Relaxed structures: Zn0.5625Cd0.4375Se/Zn0.0625Cd0.5625Mg0.375Se on Zn0.625Cd0.375Se(001)

Each layer is strained to the substrate's lattice, and an alloy is one quasirandom cell.

Bulk Zn0.0625Cd0.5625Mg0.375Se, strained in its (001) plane (9 Cd, 6 Mg, 16 Se and 1 Zn atoms), relaxed in r2SCAN+rVV10:
32
Lattice="8.235 0 0 0 8.235 0 0 0 12.5585" pbc="T T T"
Cd 0.043 0.017 0.814
Mg 4.091 0.01 0.771
Cd 0.039 4.107 0.798
Cd 4.089 4.099 0.787
Se 6.12 0 2.301
Se 2.131 0.113 2.421
Se 6.179 4.118 2.37
Se 2.065 4.003 2.482
Cd 2.081 6.193 3.931
Zn 2.08 2.037 3.951
Cd 6.173 2.035 3.969
Cd 6.166 6.2 3.961
Se 0.125 1.971 5.441
Se 4.006 2.078 5.482
Se 0.016 6.222 5.548
Se 4.112 6.202 5.597
Mg 4.07 0.052 7.047
Cd 0.035 4.066 7.047
Mg 4.063 4.117 7.037
Mg 0.056 0.001 7.091
Se 6.17 0.011 8.506
Se 2.073 0.003 8.649
Se 6.113 4.11 8.557
Se 2.112 4.115 8.679
Cd 6.151 2.044 10.179
Mg 2.06 2.056 10.175
Mg 2.06 6.179 10.175
Cd 6.151 6.194 10.179
Se 0.043 2.06 11.713
Se 0.048 6.182 11.735
Se 4.053 2.003 11.759
Se 4.046 6.221 11.781

A superlattice of the two layers (26 Cd, 7 Mg, 48 Se and 15 Zn atoms), relaxed in r2SCAN:
96
Lattice="8.235 0 0 0 8.235 0 0 0 36.4774" pbc="T T T"
Zn 0.039 0.04 0.611
Zn 4.079 0.044 0.62
Zn 0.043 4.076 0.671
Cd 4.071 4.062 0.67
Se 6.176 0.042 1.9
Se 2.058 0.097 2.034
Se 6.285 4.105 2.083
Se 1.947 4 2.222
Zn 2.032 1.976 3.61
Cd 2.045 6.231 3.623
Cd 6.193 6.259 3.592
Cd 6.184 2.003 3.651
Se 0.119 1.926 5.129
Se 3.985 1.942 5.1
Se 4.128 6.284 5.227
Se 8.227 6.284 5.254
Cd 4.069 4.072 6.65
Zn 0.033 0.029 6.667
Zn 4.076 0.035 6.656
Cd 0.047 4.065 6.653
Se 6.181 0.123 7.967
Se 2.044 0.003 8.094
Se 6.176 4.001 8.204
Se 2.058 4.122 8.336
Zn 2.035 1.992 9.566
Zn 6.203 1.985 9.562
Zn 2.034 6.253 9.572
Cd 6.208 6.252 9.557
Se 4.12 1.916 10.868
Se 0.002 2.026 10.969
Se 4.006 6.303 10.992
Se 0.118 6.194 11.091
Zn 0.032 0.031 12.418
Zn 4.084 0.034 12.417
Zn 0.038 4.076 12.372
Cd 4.077 4.069 12.363
Se 6.172 8.232 13.707
Se 2.06 0.124 13.825
Se 6.282 4.128 13.779
Se 1.952 3.996 13.904
Cd 2.054 6.201 15.333
Zn 2.032 2.035 15.363
Cd 6.175 2.041 15.36
Cd 6.187 6.205 15.382
Se 0.1 2.036 16.847
Se 3.996 2.008 16.835
Se 0.023 6.19 16.99
Se 4.1 6.226 16.985
Mg 4.076 0.05 18.474
Cd 0.053 4.066 18.518
Cd 4.074 4.067 18.48
Cd 0.05 0.048 18.57
Se 6.099 0.027 20.005
Se 2.148 0.122 20.145
Se 6.171 4.098 20.06
Se 2.075 3.994 20.2
Cd 2.087 6.191 21.632
Cd 6.158 6.198 21.629
Zn 2.087 2.039 21.668
Cd 6.162 2.044 21.688
Se 0.123 1.988 23.138
Se 4.004 2.065 23.201
Se 0.006 6.233 23.224
Se 4.122 6.187 23.29
Mg 4.078 0.029 24.738
Cd 0.047 4.085 24.733
Mg 4.077 4.107 24.726
Mg 0.048 0.015 24.754
Se 6.175 0.014 26.175
Se 6.119 4.114 26.231
Se 2.068 0.005 26.306
Se 2.129 4.121 26.357
Mg 2.082 2.049 27.826
Cd 6.148 2.045 27.844
Mg 2.081 6.194 27.829
Cd 6.148 6.2 27.842
Se 0.056 2.071 29.344
Se 4.054 1.995 29.429
Se 0.06 6.176 29.362
Se 4.047 6.239 29.447
Cd 0.041 0.017 30.976
Mg 4.09 0.013 31.013
Cd 0.039 4.113 30.991
Cd 4.086 4.107 30.996
Se 6.147 8.22 32.495
Se 2.095 0.111 32.613
Se 6.185 4.136 32.568
Se 2.055 4.008 32.684
Zn 2.03 2.033 34.136
Cd 6.208 2.034 34.138
Cd 2.036 6.2 34.129
Cd 6.215 6.205 34.182
Se 4.009 1.955 35.577
Se 0.11 2.072 35.682
Se 4.103 6.272 35.733
Se 0.033 6.159 35.831
